Relaxed structures: Pnma CaH2(001) on P42/mnm SnO2(101)

4 cells of CaH2(001) on 3 of SnO2(101), with [100] along [10-1]; the film is strained by +0.6% and −2.6% in the plane and +0.5% along its normal. The learned potential PET-MAD placed the film on the substrate, for up to three pairs of terminations. DFT then relaxed up to 6 Å on each side of the interface, with the rest of the substrate held and the rest of the film rigid, and the same atoms of each slab alone.

The interface (48 Ca, 96 H, 84 O and 42 Sn atoms), relaxed in r2SCAN+rVV10:
270
Lattice="0 5.7317 0 -14.2559 0 0 0 0 51.2" pbc="T T F"
O -13.379 0.989 6.72
O -8.627 0.989 6.72
O -3.876 0.989 6.72
O -12.761 3.851 6.719
O -8.009 3.851 6.719
O -3.257 3.851 6.719
Sn -12.061 2.227 7.593
Sn -7.309 2.227 7.593
Sn -2.557 2.227 7.593
Sn -14.074 5.092 7.593
Sn -9.322 5.092 7.593
Sn -4.57 5.092 7.593
O -10.97 0.513 8.291
O -6.218 0.513 8.291
O -1.466 0.513 8.291
O -10.415 3.379 8.293
O -5.663 3.379 8.293
O -0.911 3.379 8.293
O -12.801 2.027 9.474
O -8.049 2.027 9.474
O -3.297 2.027 9.474
O -13.335 4.892 9.475
O -8.584 4.892 9.475
O -3.832 4.892 9.475
Sn -11.848 0.357 10.2
Sn -7.097 0.357 10.2
Sn -2.345 0.357 10.2
Sn -9.536 3.222 10.2
Sn -4.784 3.222 10.2
Sn -0.032 3.222 10.2
O -10.431 1.568 11.021
O -5.679 1.568 11.021
O -0.927 1.568 11.021
O -10.956 4.433 11.019
O -6.204 4.433 11.019
O -1.452 4.433 11.019
O -12.803 0.232 12.048
O -8.052 0.232 12.048
O -3.299 0.232 12.048
O -13.332 3.098 12.048
O -8.58 3.098 12.048
O -3.828 3.098 12.048
Sn -9.504 1.436 12.86
Sn -4.752 1.436 12.86
Sn 0 1.436 12.86
Sn -11.88 4.302 12.86
Sn -7.128 4.302 12.86
Sn -2.376 4.302 12.86
O -10.956 2.64 13.672
O -6.204 2.64 13.672
O -1.452 2.64 13.672
O -10.427 5.506 13.672
O -5.676 5.506 13.672
O -0.923 5.506 13.672
O -13.332 1.306 14.705
O -8.58 1.306 14.705
O -3.828 1.306 14.705
O -12.803 4.172 14.705
O -8.052 4.172 14.705
O -3.299 4.172 14.705
Sn -11.88 2.51 15.517
Sn -7.128 2.51 15.517
Sn -2.376 2.51 15.517
Sn -9.504 5.376 15.517
Sn -4.752 5.376 15.517
Sn 0 5.376 15.517
O -10.956 0.848 16.329
O -6.204 0.848 16.329
O -1.452 0.848 16.329
O -10.427 3.714 16.329
O -5.676 3.714 16.329
O -0.923 3.714 16.329
O -12.803 2.38 17.362
O -8.052 2.38 17.362
O -3.299 2.38 17.362
O -13.332 5.246 17.362
O -8.58 5.246 17.362
O -3.828 5.246 17.362
Sn -11.88 0.718 18.174
Sn -7.128 0.718 18.174
Sn -2.376 0.718 18.174
Sn -9.504 3.584 18.174
Sn -4.752 3.584 18.174
Sn 0 3.584 18.174
O -10.427 1.922 18.986
O -5.676 1.922 18.986
O -0.923 1.922 18.986
O -10.956 4.788 18.986
O -6.204 4.788 18.986
O -1.452 4.788 18.986
O -12.805 0.58 20.014
O -8.036 0.587 20.016
O -3.305 0.576 20.011
O -13.333 3.452 20.005
O -8.567 3.471 20.026
O -3.822 3.454 20.007
Sn -14.238 1.794 20.824
Sn -9.493 1.806 20.799
Sn -4.734 1.798 20.812
Sn -11.893 4.647 20.831
Sn -2.379 4.655 20.834
Sn -7.117 4.66 20.853
O -10.402 0.126 21.567
O -5.682 0.16 21.644
O -0.954 0.157 21.64
O -10.973 2.972 21.601
O -1.439 2.999 21.623
O -6.166 2.999 21.672
O -3.821 1.645 22.645
O -8.53 1.668 22.608
O -13.342 1.678 22.675
O -12.823 4.519 22.668
O -3.343 4.459 22.662
O -7.899 4.584 22.778
Sn -9.503 0.021 23.379
Sn -0.042 0.003 23.475
Sn -7.028 2.74 23.518
Sn -11.818 2.824 23.487
Sn -2.321 2.777 23.457
Sn -4.767 5.71 23.461
O -10.324 4.071 24.134
O -10.987 1.182 24.3
O -1.139 4.192 24.334
O -1.379 1.258 24.385
O -5.567 4.041 24.429
O -6.195 1.118 24.494
H -3.796 0.363 24.972
H -8.031 2.946 25
H -13.325 0.068 25.066
H -8.879 0.393 25.1
H -3.324 2.558 25.143
H -12.555 3.206 25.163
Ca -7.257 4.926 25.683
Ca -11.124 5.213 25.778
Ca -3.867 4.345 26.094
Ca -0.127 4.267 26.249
H -14.139 2.21 26.402
Ca -1.798 1.563 26.621
Ca -5.319 1.594 26.757
H -5.543 5.274 26.944
H -6.714 3.202 27.012
H -9.331 4.293 26.958
H -2.031 3.761 27.092
Ca -8.783 2.197 27.309
H -12.468 4.398 27.27
H -3.386 0.283 27.471
Ca -12.46 2.153 27.494
H -7.489 0.415 27.626
H -10.697 0.814 27.551
H -0.382 0.115 27.847
H -4.143 3.296 28.184
H -0.069 3.316 28.721
H -11.048 3.322 28.879
H -7.781 3.374 29.027
Ca -5.896 4.711 29.029
Ca -2.125 4.814 29.107
H -5.66 1.363 29.219
Ca -9.31 4.947 29.165
H -2.126 1.452 29.334
Ca -12.857 4.898 29.349
H -9.241 1.41 29.413
H -12.792 1.34 29.463
H -3.969 5.339 30.306
H -7.501 5.446 30.398
H -0.413 5.418 30.446
H -11.041 5.453 30.42
Ca -11.051 1.9 30.666
Ca -7.487 1.9 30.666
Ca -3.923 1.9 30.666
Ca -0.359 1.9 30.666
H -12.833 3.531 31.11
H -9.269 3.531 31.11
H -5.705 3.531 31.11
H -2.141 3.531 31.11
H -12.832 0.665 32.102
H -9.269 0.665 32.102
H -5.705 0.665 32.102
H -2.141 0.665 32.102
Ca -11.051 4.766 32.547
Ca -7.487 4.766 32.547
Ca -3.923 4.766 32.547
Ca -0.359 4.766 32.547
H -11.051 2.538 32.818
H -7.487 2.538 32.818
H -3.923 2.538 32.818
H -0.359 2.538 32.818
H -12.833 4.231 33.793
H -9.269 4.231 33.793
H -5.705 4.231 33.793
H -2.141 4.231 33.793
Ca -12.833 2.002 34.064
Ca -9.269 2.002 34.064
Ca -5.705 2.002 34.064
Ca -2.141 2.002 34.064
H -11.05 0.372 34.509
H -7.487 0.372 34.509
H -3.922 0.372 34.509
H -0.358 0.372 34.509
H -11.051 3.238 35.501
H -7.487 3.238 35.501
H -3.923 3.238 35.501
H -0.359 3.238 35.501
Ca -12.833 4.868 35.945
Ca -9.269 4.868 35.945
Ca -5.705 4.868 35.945
Ca -2.141 4.868 35.945
H -12.833 1.365 36.216
H -9.269 1.365 36.216
H -5.705 1.365 36.216
H -2.141 1.365 36.216
H -11.051 5.404 37.192
H -7.487 5.404 37.192
H -3.923 5.404 37.192
H -0.359 5.404 37.192
Ca -11.051 1.9 37.463
Ca -7.487 1.9 37.463
Ca -3.923 1.9 37.463
Ca -0.359 1.9 37.463
H -12.833 3.531 37.908
H -9.269 3.531 37.908
H -5.705 3.531 37.908
H -2.141 3.531 37.908
H -12.832 0.665 38.9
H -9.269 0.665 38.9
H -5.705 0.665 38.9
H -2.141 0.665 38.9
Ca -11.051 4.766 39.344
Ca -7.487 4.766 39.344
Ca -3.923 4.766 39.344
Ca -0.359 4.766 39.344
H -11.051 2.538 39.615
H -7.487 2.538 39.615
H -3.923 2.538 39.615
H -0.359 2.538 39.615
H -12.832 4.24 40.568
H -9.268 4.24 40.568
H -5.705 4.24 40.568
H -2.14 4.24 40.568
Ca -12.833 1.994 40.81
Ca -9.269 1.994 40.81
Ca -5.705 1.994 40.81
Ca -2.141 1.994 40.81
H -11.05 0.391 41.281
H -7.486 0.391 41.281
H -3.922 0.391 41.281
H -0.358 0.391 41.281
H -11.053 3.267 42.177
H -7.489 3.267 42.177
H -3.925 3.267 42.177
H -0.361 3.267 42.177
Ca -12.834 4.84 42.782
Ca -9.27 4.84 42.782
Ca -5.706 4.84 42.782
Ca -2.142 4.84 42.782
H -12.832 1.316 42.903
H -9.268 1.316 42.903
H -5.704 1.316 42.903
H -2.14 1.316 42.903
Ca -11.049 1.979 44.045
Ca -7.485 1.979 44.045
Ca -3.921 1.979 44.045
Ca -0.358 1.979 44.045
H -11.053 5.488 44.057
H -7.489 5.488 44.057
H -3.925 5.488 44.057
H -0.361 5.488 44.057
H -12.834 3.193 44.542
H -9.27 3.193 44.542
H -5.706 3.193 44.542
H -2.142 3.193 44.542

The strained slab of Pnma CaH2(001) alone (48 Ca and 96 H atoms), relaxed in r2SCAN+rVV10:
144
Lattice="0 5.7317 0 -14.2559 0 0 0 0 33.6" pbc="T T F"
H -12.821 0.355 7.256
H -9.257 0.355 7.256
H -5.693 0.355 7.256
H -2.129 0.355 7.256
H -11.039 2.635 7.719
H -7.475 2.635 7.719
H -3.911 2.635 7.719
H -0.347 2.635 7.719
Ca -11.039 4.853 7.747
Ca -7.475 4.853 7.747
Ca -3.911 4.853 7.747
Ca -0.347 4.853 7.747
H -12.821 4.199 8.878
H -9.257 4.199 8.878
H -5.693 4.199 8.878
H -2.129 4.199 8.878
Ca -12.821 1.988 9.006
Ca -9.257 1.988 9.006
Ca -5.693 1.988 9.006
Ca -2.129 1.988 9.006
H -11.039 0.405 9.603
H -7.475 0.405 9.603
H -3.911 0.405 9.603
H -0.347 0.405 9.603
H -11.039 3.262 10.486
H -7.475 3.262 10.486
H -3.912 3.262 10.486
H -0.348 3.262 10.486
Ca -12.822 4.869 10.995
Ca -9.258 4.869 10.995
Ca -5.694 4.869 10.995
Ca -2.13 4.869 10.995
H -12.822 1.384 11.2
H -9.258 1.384 11.2
H -5.694 1.384 11.2
H -2.13 1.384 11.2
H -11.04 5.412 12.205
H -7.476 5.412 12.205
H -3.912 5.412 12.205
H -0.348 5.412 12.205
Ca -11.04 1.905 12.447
Ca -7.476 1.905 12.447
Ca -3.912 1.905 12.447
Ca -0.348 1.905 12.447
H -12.822 3.536 12.892
H -9.258 3.536 12.892
H -5.694 3.536 12.892
H -2.13 3.536 12.892
H -12.822 0.67 13.884
H -9.258 0.67 13.884
H -5.694 0.67 13.884
H -2.13 0.67 13.884
Ca -11.04 4.771 14.328
Ca -7.476 4.771 14.328
Ca -3.912 4.771 14.328
Ca -0.348 4.771 14.328
H -11.04 2.543 14.599
H -7.476 2.543 14.599
H -3.912 2.543 14.599
H -0.348 2.543 14.599
H -12.822 4.235 15.575
H -9.258 4.235 15.575
H -5.694 4.235 15.575
H -2.13 4.235 15.575
Ca -12.822 2.007 15.846
Ca -9.258 2.007 15.846
Ca -5.694 2.007 15.846
Ca -2.13 2.007 15.846
H -11.039 0.377 16.29
H -7.475 0.377 16.29
H -3.911 0.377 16.29
H -0.347 0.377 16.29
H -11.04 3.243 17.283
H -7.476 3.243 17.283
H -3.912 3.243 17.283
H -0.348 3.243 17.283
Ca -12.822 4.873 17.727
Ca -9.258 4.873 17.727
Ca -5.694 4.873 17.727
Ca -2.13 4.873 17.727
H -12.822 1.37 17.997
H -9.258 1.37 17.997
H -5.694 1.37 17.997
H -2.13 1.37 17.997
H -11.04 5.408 18.974
H -7.476 5.408 18.974
H -3.912 5.408 18.974
H -0.348 5.408 18.974
Ca -11.04 1.905 19.244
Ca -7.476 1.905 19.244
Ca -3.912 1.905 19.244
Ca -0.348 1.905 19.244
H -12.822 3.536 19.689
H -9.258 3.536 19.689
H -5.694 3.536 19.689
H -2.13 3.536 19.689
H -12.822 0.67 20.681
H -9.258 0.67 20.681
H -5.694 0.67 20.681
H -2.13 0.67 20.681
Ca -11.04 4.771 21.125
Ca -7.476 4.771 21.125
Ca -3.912 4.771 21.125
Ca -0.348 4.771 21.125
H -11.04 2.543 21.396
H -7.476 2.543 21.396
H -3.912 2.543 21.396
H -0.348 2.543 21.396
H -12.821 4.245 22.35
H -9.258 4.245 22.35
H -5.693 4.245 22.35
H -2.13 4.245 22.35
Ca -12.822 1.999 22.591
Ca -9.258 1.999 22.591
Ca -5.694 1.999 22.591
Ca -2.13 1.999 22.591
H -11.039 0.396 23.063
H -7.475 0.396 23.063
H -3.911 0.396 23.063
H -0.347 0.396 23.063
H -11.042 3.272 23.959
H -7.478 3.272 23.959
H -3.914 3.272 23.959
H -0.35 3.272 23.959
Ca -12.823 4.845 24.563
Ca -9.259 4.845 24.563
Ca -5.695 4.845 24.563
Ca -2.131 4.845 24.563
H -12.821 1.321 24.684
H -9.257 1.321 24.684
H -5.693 1.321 24.684
H -2.13 1.321 24.684
Ca -11.038 1.984 25.827
Ca -7.474 1.984 25.827
Ca -3.91 1.984 25.827
Ca -0.347 1.984 25.827
H -11.042 5.493 25.838
H -7.478 5.493 25.838
H -3.914 5.493 25.838
H -0.35 5.493 25.838
H -12.823 3.198 26.323
H -9.259 3.198 26.323
H -5.695 3.198 26.323
H -2.131 3.198 26.323
